Relaxed surfaces of Cs3TiS3 (Cmce)

Miller indices refer to the conventional cell with roughly a = 19.7 Å, b = 7.3 Å, c = 13.6 Å. A slab's termination, or an adsorbate's site, needn't be the most stable one. Unless it was free, the lattice is the bulk crystal's, which may come from another functional.

A (001) slab (12 Cs, 12 S and 4 Ti atoms), relaxed in r2SCAN:
28
Lattice="7.5071 0 0 3.7536 9.6472 0 0 0 28.4351" pbc="T T F"
Cs 2.604 0 8.32
Cs 4.971 3.392 9.039
Cs 8.724 6.255 9.039
S 8.609 2.848 9.29
S 4.855 6.799 9.29
S 5.976 0 9.735
Ti 7.496 1.469 10.794
Ti 3.743 8.178 10.794
S 1.562 0 11.731
S 6.427 2.739 12.414
S 10.181 6.908 12.414
Cs 2.664 3.416 12.538
Cs 6.417 6.231 12.538
Cs 4.601 0 13.342
Cs 0.847 0 15.093
Cs 6.417 3.416 15.897
Cs 2.664 6.231 15.897
S 2.673 2.739 16.021
S 6.427 6.908 16.021
S 5.315 0 16.704
Ti 3.743 1.469 17.642
Ti 7.496 8.178 17.642
S 2.222 0 18.7
S 4.855 2.848 19.145
S 8.609 6.799 19.145
Cs 8.724 3.392 19.396
Cs 4.971 6.255 19.396
Cs 6.357 0 20.115
